Relaxed crystal structures

KLiMgTe2 (I-4m2), relaxed in r2SCAN+rVV10:
{"group": "I-4m2", "cell": {"a": 4.512, "c": 14.916}, "sites": [["K", "2a", 0, 0, 0], ["Li", "2c", 0, 0.5, 0.25], ["Mg", "2d", 0, 0.5, 0.75], ["Te", "4e", 0, 0, 0.3607]]}
